Relaxed structures from a DFT study of these cases:
- a single Ti adatom on bare α-Al2O3(0001)
- a 2-atom Ti cluster on bare α-Al2O3(0001)
- a 3-atom Ti cluster on bare α-Al2O3(0001)
- a 4-atom Ti cluster on bare α-Al2O3(0001)
- a 5-atom Ti cluster on bare α-Al2O3(0001)
- a 6-atom Ti cluster on bare α-Al2O3(0001)

They can include metastable forms and reference structures, such as a clean host or a free molecule. Learned potentials proposed many of the starting structures, and made any amorphous part.

A slab (Al56O84Ti6, net moment 4 μB), relaxed in PBEsol with the first 35 atoms held:
146
Lattice="12.5758 0 0 -6.2879 10.891 0 0 0 25.3" pbc="T T F"
Al 0.001 0 2
Al 8.085 1.556 2
Al 3.594 3.112 2
Al -0.897 4.668 2
Al 7.187 6.224 2
Al 2.696 7.78 2
Al -1.796 9.336 2
O 11.002 0.59 2.137
O 1.299 1.069 2.137
O 3.871 1.453 2.137
O 6.511 2.146 2.137
O 9.383 2.625 2.137
O -0.621 3.009 2.137
O 2.019 3.702 2.137
O 4.892 4.181 2.137
O 7.464 4.565 2.137
O -2.472 5.258 2.137
O 0.401 5.737 2.137
O 2.972 6.121 2.137
O 5.612 6.814 2.137
O -4.091 7.293 2.137
O -1.519 7.677 2.137
O 1.121 8.369 2.137
O 3.994 8.848 2.137
O 6.565 9.233 2.137
O -3.37 9.925 2.137
O -0.498 10.404 2.137
O 2.074 10.789 2.137
Al 5.39 1.038 3.002
Al 0.899 2.593 3.002
Al 8.984 4.149 3.002
Al 4.492 5.705 3.002
Al 0.001 7.261 3.002
Al -4.49 8.817 3.002
Al 3.594 10.373 3.002
Al 2.695 0.527 3.3
Al 10.779 2.068 3.297
Al 6.288 3.628 3.309
Al 1.804 5.179 3.283
Al -2.702 6.738 3.288
Al 5.391 8.303 3.295
Al 0.902 9.863 3.291
O 4.254 0.057 4.307
O 6.784 0.562 4.303
O 9.601 0.933 4.296
O -0.213 1.624 4.284
O 2.299 2.113 4.282
O 5.107 2.484 4.306
O 7.863 3.181 4.317
O 10.366 3.665 4.268
O 0.617 4.047 4.266
O 3.386 4.728 4.29
O 5.892 5.219 4.306
O 8.683 5.616 4.314
O -1.12 6.295 4.272
O 1.399 6.779 4.264
O 4.225 7.155 4.266
O 6.974 7.84 4.295
O -3.092 8.345 4.296
O -0.284 8.71 4.281
O 2.486 9.406 4.269
O 5.015 9.893 4.311
O -4.78 10.263 4.299
Al -0.906 4.648 5.089
Al 2.718 7.781 5.09
Al 0.007 0.031 5.229
Al 8.09 1.553 5.217
Al 3.59 3.106 5.2
Al 7.158 6.219 5.224
Al -1.783 9.335 5.173
Al -4.513 8.831 5.521
Al 0.898 2.568 5.629
Al 8.948 4.131 5.649
Al 4.52 5.676 5.643
Al 0.002 7.263 5.584
Al 3.627 10.388 5.639
Al 5.382 1.074 5.653
O -0.635 3.228 6.447
O -2.288 5.166 6.427
O 0.221 5.637 6.434
O 2.966 6.332 6.419
O 1.314 8.263 6.417
O 8.372 0.105 6.478
O 11.213 0.487 6.497
O 1.115 0.958 6.483
O 3.847 1.664 6.508
O 9.221 2.521 6.52
O 2.194 3.598 6.456
O 4.703 4.06 6.536
O 5.779 6.712 6.514
O 8.3 7.273 6.543
O -1.507 7.891 6.478
O 3.817 8.729 6.464
O -0.706 10.291 6.46
O 6.708 2.033 6.563
O 7.463 4.815 6.553
O 6.629 9.395 6.582
O -3.275 9.742 6.616
Al 1.817 5.17 7.307
Al -2.694 6.726 7.344
Al 0.905 9.867 7.317
Al 2.652 0.587 7.591
Al 10.791 2.057 7.555
Al 6.292 3.634 7.624
Al -0.9 4.647 7.586
Al 2.701 7.775 7.592
Al 5.356 8.312 7.581
Al 8.121 1.597 7.85
Al 3.603 3.097 7.814
Al -1.768 9.352 7.798
Al 12.536 0.045 7.88
Al 7.122 6.195 7.867
Al -4.496 8.842 8.185
O 0.599 4.318 8.625
O 3.141 4.677 8.637
O -1.271 6.174 8.605
O 1.593 6.668 8.6
O -0.188 8.903 8.581
O 2.26 9.245 8.638
O -2.166 10.877 8.637
O 6.981 0.379 8.691
O 9.629 1.103 8.674
O -0.362 1.612 8.667
O 2.411 2.073 8.678
O 5.119 2.653 8.717
O 7.765 3.147 8.725
O -1.959 3.653 8.691
O 5.975 5.139 8.742
O 8.772 5.836 8.672
O 4.103 7.354 8.704
O 6.79 7.768 8.658
O -2.895 8.171 8.677
O 5.06 9.811 8.66
O -4.775 10.478 8.669
Al 5.394 1.012 9.196
Al 0.011 7.267 9.331
Al 0.888 2.623 9.375
Al 9.036 4.187 9.391
Al 4.439 5.709 9.387
Al 3.544 10.38 9.372
Ti 1.815 5.231 10.192
Ti -2.518 6.659 10.216
Ti 0.866 9.639 10.224
Ti -0.878 4.755 10.273
Ti 2.617 7.634 10.28
Ti 0.308 6.83 11.714

A slab (Al56O84Ti6, net moment 4 μB), relaxed in rev-vdW-DF2 with the first 35 atoms held:
146
Lattice="12.5758 0 0 -6.2879 10.891 0 0 0 25.3" pbc="T T F"
Al 0.001 0 2
Al 8.085 1.556 2
Al 3.594 3.112 2
Al -0.897 4.668 2
Al 7.187 6.224 2
Al 2.696 7.78 2
Al -1.796 9.336 2
O 11.002 0.59 2.137
O 1.299 1.069 2.137
O 3.871 1.453 2.137
O 6.511 2.146 2.137
O 9.383 2.625 2.137
O -0.621 3.009 2.137
O 2.019 3.702 2.137
O 4.892 4.181 2.137
O 7.464 4.565 2.137
O -2.472 5.258 2.137
O 0.401 5.737 2.137
O 2.972 6.121 2.137
O 5.612 6.814 2.137
O -4.091 7.293 2.137
O -1.519 7.677 2.137
O 1.121 8.369 2.137
O 3.994 8.848 2.137
O 6.565 9.233 2.137
O -3.37 9.925 2.137
O -0.498 10.404 2.137
O 2.074 10.789 2.137
Al 5.39 1.038 3.002
Al 0.899 2.593 3.002
Al 8.984 4.149 3.002
Al 4.492 5.705 3.002
Al 0.001 7.261 3.002
Al -4.49 8.817 3.002
Al 3.594 10.373 3.002
Al 2.695 0.527 3.307
Al 10.778 2.068 3.304
Al 6.288 3.629 3.316
Al 1.804 5.18 3.291
Al -2.701 6.738 3.296
Al 5.392 8.303 3.303
Al 0.902 9.863 3.298
O 4.254 0.056 4.316
O 6.786 0.561 4.311
O 9.6 0.933 4.305
O -0.214 1.624 4.293
O 2.3 2.114 4.292
O 5.106 2.485 4.314
O 7.862 3.18 4.325
O 10.368 3.665 4.278
O 0.616 4.049 4.277
O 3.384 4.728 4.299
O 5.893 5.22 4.315
O 8.685 5.617 4.322
O -1.119 6.293 4.284
O 1.401 6.779 4.276
O 4.224 7.156 4.277
O 6.974 7.84 4.305
O -3.09 8.344 4.307
O -0.283 8.711 4.291
O 2.485 9.404 4.279
O 5.015 9.893 4.321
O -4.78 10.264 4.31
Al -0.906 4.647 5.107
Al 2.718 7.78 5.107
Al 0.007 0.031 5.24
Al 8.089 1.553 5.228
Al 3.59 3.106 5.212
Al 7.16 6.219 5.235
Al -1.783 9.335 5.187
Al -4.511 8.83 5.543
Al 0.898 2.57 5.644
Al 0.002 7.262 5.601
Al 5.381 1.073 5.667
Al 8.949 4.132 5.663
Al 4.52 5.678 5.658
Al 3.625 10.387 5.653
O -2.287 5.166 6.449
O 2.965 6.331 6.444
O 1.312 8.263 6.444
O 8.369 0.102 6.497
O 11.21 0.487 6.515
O 1.116 0.959 6.501
O 3.847 1.664 6.524
O 9.22 2.521 6.537
O -0.633 3.229 6.47
O 2.192 3.601 6.476
O 0.224 5.639 6.462
O 5.779 6.713 6.532
O -1.506 7.89 6.498
O 3.817 8.731 6.486
O -0.703 10.29 6.479
O 6.705 2.033 6.576
O 4.704 4.062 6.551
O 7.464 4.81 6.567
O 8.304 7.267 6.56
O 6.627 9.394 6.6
O -3.273 9.748 6.635
Al 1.817 5.17 7.336
Al 0.904 9.866 7.343
Al -2.691 6.725 7.369
Al 2.657 0.589 7.609
Al 10.788 2.059 7.573
Al 6.291 3.632 7.64
Al -0.898 4.648 7.618
Al 2.701 7.776 7.622
Al 5.356 8.309 7.6
Al 3.601 3.102 7.838
Al -1.764 9.355 7.823
Al 12.535 0.046 7.899
Al 8.115 1.591 7.871
Al 7.128 6.191 7.887
Al -4.494 8.845 8.242
O -1.266 6.178 8.642
O 1.589 6.675 8.643
O -0.189 8.901 8.62
O 6.969 0.386 8.721
O 9.625 1.103 8.697
O -0.365 1.61 8.691
O 2.41 2.075 8.701
O 5.114 2.655 8.74
O 7.759 3.138 8.748
O -1.968 3.655 8.717
O 0.599 4.308 8.666
O 3.147 4.682 8.667
O 8.773 5.825 8.7
O 4.106 7.346 8.731
O 6.793 7.763 8.686
O -2.894 8.175 8.706
O 2.272 9.252 8.674
O 5.065 9.81 8.684
O -4.776 10.485 8.697
O -2.161 10.88 8.666
O 5.982 5.137 8.763
Al 5.385 1.022 9.258
Al 0.889 2.604 9.418
Al 9.023 4.174 9.429
Al 4.455 5.703 9.431
Al 0.01 7.272 9.379
Al 3.561 10.39 9.413
Ti 1.822 5.221 10.244
Ti -0.884 4.739 10.326
Ti -2.54 6.653 10.269
Ti 2.637 7.639 10.327
Ti 0.881 9.669 10.268
Ti 0.302 6.804 11.785
